Relaxed point defects in Na2CdSe2 (Ibam)

Each is one defect in a periodic cell, named by the atoms that it adds and removes. Nearby atoms may have rearranged, and its site needn't be the most stable one. Unless it was free, the lattice is the bulk crystal's, which may come from another functional.

One interstitial Cd atom (Cd11Na20Se20, charge +1, atomic moments summing to 0.6 μB), relaxed in r2SCAN+rVV10:
51
Lattice="0 11.3757 0 -3.5539 5.6879 -9.5091 -10.6618 5.6879 3.1697" pbc="T T T"
Cd -3.662 5.636 -7.886
Cd -7.132 11.162 -7.933
Cd -7.155 14.273 -7.907
Na -11.785 9.839 -6.362
Na -4.55 9.789 -6.397
Se -8.893 9.987 -6.393
Se -12.263 18.419 -6.415
Se -12.647 12.717 -6.304
Se -5.458 12.746 -6.304
Na -2.548 12.926 -6.276
Na -13.109 15.524 -6.3
Na -8.106 18.616 -6.273
Se -5.208 7.036 -6.217
Na -9.809 12.907 -6.155
Se -8.934 15.685 -6.214
Na -6.043 15.687 -5.663
Cd -7.231 11.37 -4.81
Cd -10.673 17.147 -4.716
Cd -3.488 5.708 -4.638
Na -2.511 9.802 -3.451
Se -5.482 10.003 -3.356
Se -8.866 12.728 -3.202
Se -1.741 12.729 -3.181
Na -4.615 12.915 -3.163
Se -12.344 15.71 -3.173
Se -8.961 7.079 -3.141
Se -1.791 7.057 -3.097
Na -6.088 7.219 -3.142
Na -9.733 9.815 -3.145
Se -12.607 10.001 -3.14
Na -11.763 12.913 -3.143
Na -8.198 15.51 -2.981
Se -5.208 15.704 -2.992
Cd -7.176 11.35 -1.67
Cd -10.675 17.114 -1.588
Cd -3.458 5.689 -1.528
Na -4.55 9.993 -0.727
Se -5.241 7.068 -0.05
Na -0.893 7.207 -0.11
Se -5.444 12.686 -0.105
Na -6.143 4.062 0.007
Se -1.802 4.292 0.048
Na -8.156 7.202 0.011
Na -11.617 9.789 0.02
Se -8.725 9.975 0.011
Se -1.726 9.981 -0.043
Na -9.552 12.882 0.034
Na -2.548 12.91 -0.045
Se -9.012 15.684 -0.032
Cd -10.693 17.062 1.544
Cd -6.986 11.292 1.573

Se in place of one Na atom (Cd10Na19Se21, charge +1), loosely relaxed in r2SCAN+rVV10:
50
Lattice="0 11.3757 0 -3.5539 5.6879 -9.5091 -10.6618 5.6879 3.1697" pbc="T T T"
Cd -3.658 5.792 -7.951
Cd -7.175 11.459 -7.765
Na -4.302 9.797 -6.425
Se -5.295 12.681 -6.39
Se -8.985 15.609 -6.409
Na -8.231 18.587 -6.388
Na -11.786 20.909 -6.351
Se -5.273 7.077 -6.305
Se -8.865 10.063 -6.26
Na -2.362 12.898 -6.27
Se -12.825 13.202 -6.274
Na -6.083 15.469 -6.335
Se -13.9 15.56 -6.266
Se -12.549 18.088 -6.282
Na -9.78 12.914 -6.06
Cd -3.472 5.611 -4.849
Cd -7.02 11.34 -4.751
Cd -10.697 16.775 -4.733
Se -12.529 10.058 -3.465
Na -6.136 7.295 -3.433
Se -9.033 7.005 -3.292
Na -4.503 12.937 -3.308
Se -5.208 15.696 -3.259
Se -1.744 6.938 -3.22
Na -9.617 9.834 -3.173
Na -2.398 9.787 -3.153
Se -5.29 10.032 -3.195
Se -8.701 12.805 -3.213
Se -1.646 12.907 -3.218
Na -8.079 15.554 -3.229
Na -11.592 12.852 -3.02
Se -12.116 15.602 -2.861
Cd -3.591 5.779 -1.764
Cd -6.988 11.428 -1.676
Cd -10.512 17.143 -1.467
Se -8.658 9.949 -0.288
Na -7.937 7.262 -0.103
Se -1.694 10.096 -0.085
Na -9.475 13.002 -0.126
Se -2.155 4.188 0.008
Se -5.062 7.053 -0.024
Na -1.187 7.338 0.049
Na -4.618 9.858 -0.045
Na -2.742 12.786 -0.023
Na -6.028 4.186 0.062
Se -5.584 12.769 0.138
Se -8.874 15.853 0.276
Na -11.392 9.868 0.355
Cd -7.24 11.123 1.572
Cd -10.701 17.284 1.587

Se in place of one Na atom (Cd10Na19Se21, charge -1), loosely relaxed in r2SCAN+rVV10:
50
Lattice="0 11.3757 0 -3.5539 5.6879 -9.5091 -10.6618 5.6879 3.1697" pbc="T T T"
Cd -3.714 5.669 -7.923
Cd -7.267 11.498 -7.864
Na -4.148 9.781 -7.154
Se -5.32 12.687 -6.446
Se -8.928 15.674 -6.406
Na -8.3 18.584 -6.408
Se -5.215 7.144 -6.327
Se -12.938 15.159 -6.314
Na -6.08 15.47 -6.266
Se -12.493 18.331 -6.35
Na -11.691 21.026 -6.348
Se -8.849 10.068 -6.228
Se -12.526 12.771 -6.224
Na -9.611 12.958 -6.101
Cd -3.479 5.664 -4.782
Cd -6.952 11.309 -4.8
Cd -10.882 16.696 -4.819
Se -12.575 10.034 -3.358
Na -4.449 13.001 -3.365
Se -9.135 18.405 -3.4
Na -6.23 7.361 -3.303
Se -8.688 12.845 -3.279
Na -8.2 15.626 -3.28
Se -5.331 15.746 -3.311
Na -13.047 18.583 -3.261
Na -2.454 9.773 -3.163
Na -9.656 9.866 -3.22
Se -1.778 6.946 -3.145
Se -5.286 10.088 -3.149
Se -1.564 12.968 -3.056
Na -11.615 12.901 -3.029
Se -12.163 15.686 -2.723
Cd -3.707 5.776 -1.702
Cd -7.005 11.495 -1.691
Cd -10.509 17.283 -1.456
Se -8.765 10.004 -0.449
Se -1.752 9.984 -0.052
Na -5.941 4.141 -0.011
Se -2.433 4.236 -0.002
Na -1.13 7.121 -0.015
Se -5.275 7.155 -0.042
Na -4.666 9.901 0.038
Na -2.752 12.832 -0.035
Na -9.477 13.014 -0.023
Na -8.08 7.354 0.236
Se -5.631 12.716 0.188
Se -8.867 15.852 0.189
Na -11.266 9.893 0.906
Cd -7.401 10.989 1.6
Cd -10.725 17.099 1.634

Se in place of one Na atom (Cd10Na19Se21, charge +2, atomic moments summing to 0.6 μB), loosely relaxed in r2SCAN+rVV10:
50
Lattice="0 11.3757 0 -3.5539 5.6879 -9.5091 -10.6618 5.6879 3.1697" pbc="T T T"
Cd -3.717 5.735 -7.954
Cd -7.155 11.483 -7.781
Se -5.289 12.673 -6.388
Na -6.107 15.449 -6.352
Se -8.991 15.584 -6.403
Na -8.231 18.571 -6.384
Na -11.722 20.906 -6.379
Se -5.296 7.031 -6.298
Se -8.823 10.058 -6.295
Se -12.889 13.206 -6.27
Se -12.535 18.113 -6.28
Na -4.404 9.762 -6.151
Na -9.801 12.901 -6.08
Se -13.811 15.499 -5.999
Cd -3.467 5.601 -4.854
Cd -7.048 11.367 -4.738
Cd -10.672 16.783 -4.742
Se -12.514 10.082 -3.496
Na -6.135 7.287 -3.438
Na -4.5 12.905 -3.353
Se -9.024 6.997 -3.291
Se -1.655 12.901 -3.251
Na -8.032 15.558 -3.252
Se -1.731 6.956 -3.237
Na -9.585 9.825 -3.164
Se -5.328 10.028 -3.18
Se -8.707 12.819 -3.205
Se -5.139 15.676 -3.208
Na -13.033 18.603 -3.183
Na -2.437 9.796 -3.144
Na -11.568 12.842 -2.99
Se -12.167 15.589 -2.916
Cd -3.581 5.865 -1.769
Cd -7.007 11.453 -1.651
Cd -10.545 17.126 -1.503
Na -7.946 7.265 -0.252
Se -8.682 9.962 -0.24
Se -1.733 10.096 -0.11
Na -2.766 12.808 -0.074
Na -9.452 13.021 -0.069
Na -6.042 4.202 0.046
Se -1.955 4.188 -0.023
Se -5.057 7.059 -0.018
Na -1.142 7.36 0.05
Na -4.635 9.88 -0.025
Na -11.439 9.872 0.239
Se -5.595 12.785 0.154
Se -8.894 15.878 0.264
Cd -7.224 11.128 1.586
Cd -10.744 17.252 1.559

Se in place of one Na atom (Cd10Na19Se21, charge -2, atomic moments summing to 0.6 μB), relaxed in r2SCAN+rVV10:
50
Lattice="0 11.3757 0 -3.5539 5.6879 -9.5091 -10.6618 5.6879 3.1697" pbc="T T T"
Cd -3.627 5.459 -7.877
Cd -7.233 11.566 -7.888
Na -4.178 9.68 -7.155
Se -5.266 12.703 -6.461
Se -5.247 7.037 -6.385
Na -11.51 9.943 -6.429
Se -13.133 15.481 -6.363
Se -8.994 15.631 -6.44
Na -8.472 18.553 -6.436
Se -12.225 18.705 -6.446
Se -8.716 10.067 -6.218
Na -6.137 15.467 -6.224
Se -12.529 12.6 -6.145
Na -9.631 12.919 -6.079
Cd -11.039 16.636 -4.919
Cd -6.878 11.355 -4.795
Cd -3.538 5.705 -4.725
Se -9.23 18.411 -3.498
Na -13.004 18.594 -3.439
Na -6.361 7.376 -3.286
Na -9.635 9.871 -3.275
Se -8.664 12.847 -3.281
Na -4.397 13.052 -3.309
Na -8.304 15.648 -3.271
Se -5.404 15.784 -3.261
Se -5.264 10.057 -3.156
Se -1.802 6.995 -3.106
Na -2.428 9.828 -3.116
Se -12.548 9.982 -3.101
Na -11.654 12.894 -3.098
Se -1.536 12.856 -2.925
Se -12.181 15.695 -2.704
Cd -3.761 5.88 -1.677
Cd -6.986 11.469 -1.692
Cd -10.52 17.357 -1.48
Se -8.799 10.007 -0.499
Na -5.885 4.092 -0.09
Na -0.864 6.887 -0.053
Se -2.555 4.21 -0.049
Se -5.366 7.161 0.006
Se -1.704 9.815 -0.012
Na -2.623 12.754 0.035
Na -9.476 13.081 -0.008
Se -8.816 15.898 0.038
Na -4.633 9.87 0.072
Se -5.542 12.662 0.134
Na -8.162 7.432 0.5
Na -11.355 9.864 0.807
Cd -7.5 11.017 1.594
Cd -10.637 16.931 1.699

Cd in place of one Na atom (Cd11Na19Se20, charge +1), relaxed in r2SCAN+rVV10:
50
Lattice="0 11.3757 0 -3.5539 5.6879 -9.5091 -10.6618 5.6879 3.1697" pbc="T T T"
Cd -3.594 5.891 -7.94
Cd -7.098 11.396 -7.853
Na -4.448 9.816 -6.385
Na -6.02 15.485 -6.392
Se -5.31 7.102 -6.322
Se -8.847 10.027 -6.323
Se -5.358 12.683 -6.313
Na -9.708 12.887 -6.285
Na -2.425 12.895 -6.273
Se -12.623 13.132 -6.27
Se -8.923 15.616 -6.342
Se -12.456 18.082 -6.277
Na -8.2 18.593 -6.312
Na -11.821 20.974 -6.349
Cd -3.567 5.719 -4.83
Cd -7.088 11.329 -4.738
Cd -10.654 16.763 -4.686
Se -12.559 10.059 -3.356
Na -6.106 7.216 -3.304
Na -9.636 9.788 -3.286
Se -9.014 6.973 -3.189
Se -1.856 7.044 -3.233
Se -1.683 12.808 -3.158
Na -4.577 12.899 -3.22
Na -8.029 15.48 -3.171
Se -5.161 15.691 -3.202
Na -2.503 9.852 -3.099
Se -5.457 9.991 -3.091
Se -8.766 12.725 -3.144
Na -11.628 12.898 -3.066
Se -12.263 15.635 -2.943
Cd -3.528 5.74 -1.643
Cd -7.117 11.406 -1.548
Cd -10.592 17.052 -1.462
Na -11.764 9.86 -0.26
Na -7.996 7.27 -0.162
Na -4.497 9.857 -0.05
Na -2.625 12.902 -0.054
Se -1.911 4.279 -0.031
Se -5.118 7.071 0.018
Se -8.88 9.983 0.031
Se -1.597 10.092 -0.026
Na -9.626 12.996 0
Na -6.034 4.186 0.06
Na -1.099 7.295 0.112
Se -5.497 12.756 0.076
Se -8.894 15.791 0.213
Cd -7.055 11.221 1.594
Cd -10.61 17.289 1.622
Cd -9.916 9.914 2.71

Na in place of one Cd atom (Cd23Na49Se48, charge -1), relaxed in r2SCAN+rVV10:
120
Lattice="7.1078 11.3757 -6.3394 10.6618 -5.6879 -9.5091 -14.2157 0 -6.3394" pbc="T T T"
Na 3.547 5.689 -20.601
Na 1.001 4.184 -19.138
Se 1.671 1.384 -19.02
Se 5.323 4.318 -18.935
Se 1.773 7.048 -18.928
Cd 3.549 5.684 -17.518
Cd -0.001 0.003 -17.437
Cd 10.663 5.7 -17.428
Na 6.073 4.126 -16.012
Na 1.034 7.219 -15.962
Se -1.781 -4.323 -15.93
Na -2.532 -1.593 -15.855
Se 1.69 -1.345 -15.853
Na 2.549 1.545 -15.855
Na -0.991 4.133 -15.873
Na 13.164 4.13 -15.872
Se 1.893 4.301 -15.861
Se 5.209 7.05 -15.857
Na 8.092 7.212 -15.88
Se -1.678 1.348 -15.84
Se 5.444 1.339 -15.823
Na 9.646 1.537 -15.849
Se 8.988 4.318 -15.847
Se -1.886 7.043 -15.84
Cd -0.001 -0.016 -14.258
Cd -3.559 5.684 -14.256
Cd 3.559 5.668 -14.303
Cd 10.651 5.692 -14.256
Cd 7.118 -0.023 -14.244
Na -1.018 -4.181 -12.81
Se 1.888 -4.314 -12.682
Na 6.122 -4.152 -12.658
Na -4.579 -1.604 -12.658
Na 9.655 -1.562 -12.655
Na 2.541 -1.543 -12.662
Se -1.67 -1.385 -12.671
Se 5.432 -1.379 -12.66
Se -5.427 1.354 -12.674
Se 1.665 1.353 -12.664
Se 8.786 1.352 -12.663
Na -2.532 1.521 -12.687
Na 4.564 1.526 -12.692
Na 11.677 1.531 -12.685
Na -6.097 4.147 -12.669
Na 1.021 4.147 -12.725
Na 8.111 4.134 -12.708
Se -1.884 4.311 -12.679
Se 5.223 4.295 -12.701
Se 12.31 4.309 -12.676
Se 1.886 7.036 -12.691
Se 8.973 7.039 -12.67
Se -5.225 7.064 -12.669
Na -1 7.223 -12.687
Na 6.068 7.217 -12.703
Se -1.658 10.005 -12.664
Na 13.162 7.247 -12.624
Na -4.567 9.87 -12.531
Cd -7.101 -0.014 -11.084
Cd -0.004 -0.022 -11.076
Cd 7.106 -0.013 -11.081
Cd -3.552 5.69 -11.09
Cd 3.545 5.651 -11.125
Cd 10.643 5.674 -11.08
Se 5.219 -4.318 -9.492
Na -2.545 -1.559 -9.48
Na -9.661 -1.542 -9.471
Na 4.563 -1.545 -9.493
Se -5.429 -1.359 -9.489
Se 1.672 -1.379 -9.493
Se 8.776 -1.384 -9.498
Se -8.768 1.37 -9.503
Se -1.673 1.352 -9.5
Se 5.431 1.354 -9.502
Na -4.563 1.54 -9.497
Na 2.531 1.522 -9.491
Na 9.647 1.529 -9.502
Na -1.01 4.123 -9.509
Na 6.088 4.131 -9.532
Na -8.123 4.16 -9.504
Se -5.229 4.325 -9.505
Se 1.88 4.302 -9.515
Se 8.976 4.31 -9.487
Se -1.857 7.029 -9.504
Se 5.215 7.026 -9.543
Na 1.038 7.224 -9.53
Na 8.102 7.232 -9.498
Na -6.077 7.271 -9.498
Na -2.504 9.817 -9.475
Se 1.676 10.012 -9.505
Na 8.125 -4.186 -9.391
Na 4.587 9.815 -9.343
Cd -7.095 0.005 -7.908
Cd -0.003 -0.013 -7.9
Cd 7.108 -0.01 -7.911
Cd -3.55 5.685 -7.919
Cd 3.557 5.677 -7.943
Na -9.614 1.563 -6.386
Se 1.87 7.036 -6.364
Na 6.079 7.28 -6.365
Se 5.336 10.007 -6.42
Na -4.562 -1.561 -6.291
Na 2.51 -1.544 -6.294
Se -1.671 -1.374 -6.319
Se 5.411 -1.348 -6.325
Se -5.417 1.372 -6.323
Se 1.661 1.358 -6.322
Na -2.519 1.523 -6.279
Na 4.55 1.546 -6.313
Na -6.089 4.147 -6.33
Na 1.014 4.136 -6.328
Se -1.879 4.313 -6.335
Se 5.234 4.329 -6.349
Cd 3.566 5.709 -4.772
Cd -7.1 0.01 -4.748
Cd -0.004 -0.016 -4.708
Se 1.663 -1.381 -3.151
Se -1.658 1.367 -3.151
Se 1.89 4.339 -3.192
Na 2.523 1.544 -3.041
Cd 0.007 -0.007 -1.495
